Relaxed structures from a DFT study of the aqueous cleavage of the Si-N bond of Si(NHSiH3)2F-NHSiH3 (a cluster model of silicon nitride) by HCl; 3 further explicit waters, its parts already together

They can include metastable forms and fragments. Learned potentials proposed many of the starting structures.

The reactants' complex (1 Cl, 1 F, 19 H, 3 N, 3 O and 4 Si atoms, singlet), relaxed in B3LYP-D4 in a continuum of water:
31
pbc="F F F"
F 1.539 -1.347 -1.071
Si 1.134 -0.228 0.041
N 0.022 -0.917 1.117
Si 0.041 -0.849 2.851
N 0.401 1.056 -0.858
Si -0.57 2.288 -0.05
N 2.542 0.273 0.854
Si 3.3 1.826 1.028
Cl -2.399 -3.017 0.069
O -3.508 -0.448 -1.243
O -1.386 -0.182 -2.615
O -0.681 -2.623 -2.491
H -0.73 -1.503 0.723
H 0.222 0.545 3.322
H 1.132 -1.666 3.445
H -1.259 -1.372 3.332
H 1.008 1.453 -1.583
H -0.005 2.637 1.276
H -1.948 1.781 0.142
H -0.579 3.482 -0.924
H 3.03 -0.48 1.349
H 3.132 2.374 2.398
H 4.755 1.714 0.757
H 2.682 2.758 0.059
H -3.573 0.257 -0.579
H -3.249 -1.262 -0.737
H -2.282 -0.217 -2.089
H -0.731 0.288 -2.007
H -1.074 -1.174 -2.651
H -1.204 -2.869 -1.684
H 0.239 -2.577 -2.179

The products' complex (1 Cl, 1 F, 19 H, 3 N, 3 O and 4 Si atoms, singlet), relaxed in B3LYP-D4 in a continuum of water:
31
pbc="F F F"
F 0.782 -1.671 -0.104
Si -0.039 -0.243 -0.455
N -1.645 -1.142 -0.231
Si -2.212 -2.126 -1.657
N 0.607 -0.155 -2.033
Si 1.851 -1.163 -2.71
N 0.277 3.155 1.463
Si 1.588 3.944 0.622
Cl -1.441 1.658 -1.021
O 0.482 0.507 0.9
O 0.46 -1.022 3.186
O -1.439 -2.685 2.112
H -2.378 -0.464 0.014
H -1.133 -3.08 -1.965
H -3.443 -2.81 -1.212
H -2.474 -1.186 -2.759
H 0.297 0.62 -2.614
H 3.1 -1.148 -1.907
H 1.423 -2.575 -2.862
H 2.149 -0.612 -4.057
H 0.271 3.273 2.479
H 1.586 3.469 -0.78
H 1.504 5.429 0.619
H 2.845 3.542 1.299
H 0.127 -0.478 3.915
H -0.748 -2.15 2.579
H 0.335 1.49 1.081
H -0.661 3.361 1.11
H 0.512 -0.412 2.411
H -1.555 -1.775 0.61
H -1.03 -3.551 1.965

An intermediate (1 Cl, 1 F, 19 H, 3 N, 3 O and 4 Si atoms, singlet), relaxed in B3LYP-D4 in a continuum of water:
31
pbc="F F F"
F -0.871 -0.892 -1.811
Si -0.487 -0.55 -0.185
N 1.052 0.482 -0.853
Si 1.307 0.65 -2.635
N -1.563 1.08 -0.342
Si -3.028 1.169 0.711
N 0.667 -2.164 -0.239
Si 1.679 -2.508 1.222
Cl 0.486 3.577 -0.114
O -1.807 -1.451 0.429
O 0.064 -0.141 1.39
O 1.689 1.882 2.323
H 1.913 0.132 -0.415
H 0.12 1.312 -3.205
H 1.554 -0.691 -3.195
H 2.506 1.502 -2.802
H -1.866 1.17 -1.32
H -3.472 2.582 0.665
H -2.656 0.809 2.09
H -4.073 0.3 0.143
H 1.256 -2.181 -1.082
H 2.648 -1.406 1.367
H 0.79 -2.681 2.382
H 2.394 -3.774 0.938
H 1.418 2.562 1.672
H -2.36 -1.877 -0.241
H 0.018 -2.947 -0.386
H -0.524 -0.435 2.099
H 1.149 1.106 2.048
H 0.983 1.452 -0.477
H -0.986 1.932 -0.177

An intermediate (1 Cl, 1 F, 19 H, 3 N, 3 O and 4 Si atoms, singlet), relaxed in B3LYP-D4 in a continuum of water:
31
pbc="F F F"
F 0.812 2.208 -0.407
Si 0.609 0.632 0.236
N 0.138 1.27 1.753
Si 0.166 2.941 2.235
N -0.723 0.333 -1.011
Si -1.632 1.758 -1.675
N 0.417 -1.22 0.881
Si 1.818 -1.892 1.818
Cl -0.097 -3.692 -1.211
O 2.121 0.154 -0.261
O -2.541 -1.83 -0.435
O 0.401 -1.219 -3.065
H -0.143 0.632 2.495
H 1.514 3.547 2.103
H -0.223 2.967 3.668
H -0.792 3.781 1.475
H -1.424 -0.372 -0.684
H -0.779 2.438 -2.664
H -2.028 2.622 -0.551
H -2.823 1.173 -2.329
H 0.277 -1.884 0.089
H 2.405 -0.804 2.622
H 2.773 -2.464 0.855
H 1.267 -2.945 2.699
H -0.447 -1.312 1.429
H 0.317 -2.07 -2.568
H 2.659 0.842 -0.681
H -1.9 -2.521 -0.721
H 1.356 -1.076 -3.15
H -0.271 -0.169 -1.825
H -3.226 -1.828 -1.121

An intermediate (1 Cl, 1 F, 19 H, 3 N, 3 O and 4 Si atoms, singlet), relaxed in B3LYP-D4 in a continuum of water:
31
pbc="F F F"
F 1.147 0.017 1.842
Si 0.128 0.47 0.544
N 0.974 1.944 0.332
Si 2.345 2.498 1.238
N -1.279 0.091 1.449
Si -1.369 -0.266 3.146
N 0.821 -1.004 -0.401
Si 0.242 -2.661 0.112
Cl 0.089 -1.774 -3.529
O -0.939 0.889 -0.935
O 0.275 1.34 -3.19
O -2.519 -0.853 -2.037
H 0.63 2.597 -0.37
H 2.054 2.683 2.682
H 3.512 1.588 1.121
H 2.723 3.818 0.669
H -2.182 0.244 1.002
H -2.814 -0.349 3.482
H -0.753 0.79 3.988
H -0.732 -1.558 3.499
H 1.845 -0.977 -0.296
H 1.048 -3.632 -0.653
H 0.491 -2.775 1.558
H -1.189 -2.737 -0.223
H 0.657 -0.954 -1.427
H -2.834 -1.56 -1.451
H -0.449 1.172 -1.778
H 0.318 0.389 -3.453
H 1.199 1.617 -3.09
H -1.804 -1.269 -2.577
H -1.634 0.222 -1.255

An intermediate (1 Cl, 1 F, 19 H, 3 N, 3 O and 4 Si atoms, singlet), relaxed in B3LYP-D4 in a continuum of water:
31
pbc="F F F"
F -2.003 1.171 -0.359
Si -0.823 0.233 0.411
N 0.391 1.766 0.25
Si 1.189 2.595 1.641
N -0.339 -0.547 -1.096
Si -0.786 -0.09 -2.691
N -2.242 -1.065 0.821
Si -2.131 -2.644 -0.054
Cl -1.606 1.304 2.488
O 0.293 -0.639 1.378
O 2.795 -1.206 0.54
O 2.752 0.863 -1.255
H 1.155 1.442 -0.378
H 2.445 3.156 1.083
H 1.522 1.622 2.693
H 0.337 3.699 2.114
H 0.493 -1.132 -1.042
H -0.452 1.323 -3.029
H -0.051 -0.964 -3.643
H -2.241 -0.254 -2.944
H -2.257 -1.225 1.835
H -0.771 -3.19 0.072
H -2.576 -2.458 -1.445
H -3.085 -3.541 0.646
H -3.147 -0.622 0.62
H 2.863 0.087 -0.651
H 0.238 -0.461 2.327
H 2.776 -2.091 0.144
H 1.875 -1.051 0.876
H -0.112 2.471 -0.303
H 3.499 1.446 -1.052

An intermediate (1 Cl, 1 F, 19 H, 3 N, 3 O and 4 Si atoms, singlet), relaxed in B3LYP-D4 in a continuum of water:
31
pbc="F F F"
F -1.629 0.143 -0.588
Si -0.07 -0.455 -0.929
N -0.698 -1.725 -1.894
Si -2.348 -1.93 -2.396
N 0.512 1.092 -1.37
Si -0.412 2.558 -1.456
N 0.151 -0.903 0.85
Si -0.447 -2.538 1.353
Cl 2.136 -1.352 -1.309
O 1.862 2.329 2.013
O -0.716 1.319 2.404
O 2.827 -0.273 1.71
H -0.025 -2.364 -2.311
H -2.366 -3.098 -3.313
H -3.264 -2.21 -1.263
H -2.878 -0.752 -3.129
H 1.486 1.157 -1.658
H 0.52 3.618 -1.92
H -0.968 2.969 -0.143
H -1.54 2.474 -2.418
H 1.152 -0.803 1.137
H -1.888 -2.592 1.052
H -0.198 -2.63 2.807
H 0.326 -3.548 0.61
H -1.334 1.864 1.893
H -0.329 -0.162 1.418
H 1.963 2.877 1.218
H 0.156 1.763 2.292
H 3.182 -0.364 0.81
H 2.244 2.86 2.731
H 2.593 0.678 1.8

A reactant or product on its own (1 Cl, 1 F, 8 H, 2 N and 3 Si atoms, singlet), relaxed in B3LYP-D4 in a continuum of water:
15
pbc="F F F"
F 0.811 -1.634 -2.14
Si 0.987 -0.702 -0.832
Cl 3.017 -0.833 -0.423
N -0.014 -1.379 0.351
Si -0.27 -0.873 2.002
N 0.613 0.919 -1.117
Si -0.95 1.693 -0.998
H -0.38 -2.307 0.121
H 0.257 -1.887 2.949
H -1.714 -0.681 2.276
H 0.455 0.405 2.179
H 1.367 1.516 -1.463
H -1.975 0.921 -1.741
H -1.392 1.797 0.414
H -0.81 3.048 -1.578
